Relaxed structures: PbB2Se4

In PbB2Se4, a fraction x of the Se atoms was replaced by S. Every composition used one cell of 7 atoms with 4 of these sites, and the atoms and the lattice relaxed.

PbB2Se4 (I422), relaxed in WC (GPAW):
{"group": "I422", "cell": {"a": 7.412, "c": 5.473}, "sites": [["B", "4c", 0, 0.5, 0], ["Pb", "2a", 0, 0, 0], ["Se", "8j", 0.1479, 0.3521, 0.75]]}

PbB2Se3S (C2), relaxed in PBEsol (our DFT code):
{"group": "C2", "cell": {"a": 5.385, "b": 10.404, "c": 5.811, "beta": 116.33}, "sites": [["B", "4c", 0.243, 0.7528, 0.4999], ["Pb", "2a", 0, 0.0018, 0], ["S", "2b", 0, 0.8868, 0.5], ["Se", "2b", 0, 0.5992, 0.5], ["Se", "4c", 0.1422, 0.2533, 0.7961]]}

PbB2Se3S (C2), relaxed in WC (GPAW):
{"group": "C2", "cell": {"a": 5.387, "b": 10.391, "c": 5.806, "beta": 116.36}, "sites": [["B", "4c", 0.2429, 0.7528, 0.4999], ["Pb", "2a", 0, 0.002, 0], ["S", "2b", 0, 0.887, 0.5], ["Se", "2b", 0, 0.5987, 0.5], ["Se", "4c", 0.1426, 0.2534, 0.7969]]}

PbB2Se3S (C2), relaxed in LDA (CP2K):
{"group": "C2", "cell": {"a": 5.346, "b": 10.266, "c": 5.756, "beta": 116.44}, "sites": [["B", "4c", 0.2425, 0.7527, 0.4998], ["Pb", "2a", 0, 0.003, 0], ["S", "2b", 0, 0.8878, 0.5], ["Se", "2b", 0, 0.5971, 0.5], ["Se", "4c", 0.1434, 0.2533, 0.7984]]}

PbB2Se2S2 (C2), relaxed in PBEsol (our DFT code):
{"group": "C2", "cell": {"a": 8.821, "b": 7.31, "c": 5.297, "beta": 124.51}, "sites": [["B", "2a", 0, 0.4945, 0], ["B", "2b", 0, 0.4942, 0.5], ["Pb", "2a", 0, 0.9973, 0], ["S", "4c", 0.1344, 0.3591, 0.8775], ["Se", "4c", 0.1554, 0.6479, 0.3972]]}

PbB2Se2S2 (C2), relaxed in WC (GPAW):
{"group": "C2", "cell": {"a": 8.815, "b": 7.302, "c": 5.298, "beta": 124.55}, "sites": [["B", "2a", 0, 0.4943, 0], ["B", "2b", 0, 0.4941, 0.5], ["Pb", "2a", 0, 0.9974, 0], ["S", "4c", 0.1346, 0.3588, 0.8778], ["Se", "4c", 0.1559, 0.6483, 0.3977]]}

PbB2Se2S2 (C2), relaxed in LDA (CP2K):
{"group": "C2", "cell": {"a": 8.731, "b": 7.225, "c": 5.255, "beta": 124.68}, "sites": [["B", "2a", 0, 0.4944, 0], ["B", "2b", 0, 0.4944, 0.5], ["Pb", "2a", 0, 0.9955, 0], ["S", "4c", 0.1354, 0.3582, 0.8788], ["Se", "4c", 0.1572, 0.6496, 0.3992]]}

PbB2SeS3 (C2), relaxed in PBEsol (our DFT code):
{"group": "C2", "cell": {"a": 5.221, "b": 10.21, "c": 5.648, "beta": 115.48}, "sites": [["B", "4c", 0.2436, 0.2529, 0.4998], ["Pb", "2a", 0, 0.001, 0], ["S", "2b", 0, 0.8886, 0.5], ["S", "4c", 0.1321, 0.2536, 0.7821], ["Se", "2b", 0, 0.5974, 0.5]]}

PbB2SeS3 (C2), relaxed in WC (GPAW):
{"group": "C2", "cell": {"a": 5.222, "b": 10.199, "c": 5.642, "beta": 115.53}, "sites": [["B", "4c", 0.2434, 0.253, 0.4997], ["Pb", "2a", 0, 0.0008, 0], ["S", "2b", 0, 0.8889, 0.5], ["S", "4c", 0.1325, 0.2537, 0.7828], ["Se", "2b", 0, 0.597, 0.5]]}

PbB2SeS3 (C2), relaxed in LDA (CP2K):
{"group": "C2", "cell": {"a": 5.178, "b": 10.104, "c": 5.574, "beta": 115.7}, "sites": [["B", "4c", 0.2432, 0.253, 0.4997], ["Pb", "2a", 0, 0.0014, 0], ["S", "2b", 0, 0.8894, 0.5], ["S", "4c", 0.1342, 0.2536, 0.7855], ["Se", "2b", 0, 0.596, 0.5]]}

PbB2S4 (I422), relaxed in r2SCAN (our DFT code):
{"group": "I422", "cell": {"a": 7.237, "c": 5.174}, "sites": [["B", "4c", 0, 0.5, 0], ["Pb", "2a", 0, 0, 0], ["S", "8j", 0.1402, 0.3598, 0.75]]}

PbB2S4 (I422), relaxed in WC (GPAW):
{"group": "I422", "cell": {"a": 7.125, "c": 5.142}, "sites": [["B", "4c", 0, 0.5, 0], ["Pb", "2a", 0, 0, 0], ["S", "8j", 0.1425, 0.3575, 0.75]]}

PbB2S4 (I422), relaxed in LDA (CP2K):
{"group": "I422", "cell": {"a": 7.04, "c": 5.096}, "sites": [["B", "4c", 0, 0.5, 0], ["Pb", "2a", 0, 0, 0], ["S", "8j", 0.1437, 0.3563, 0.75]]}
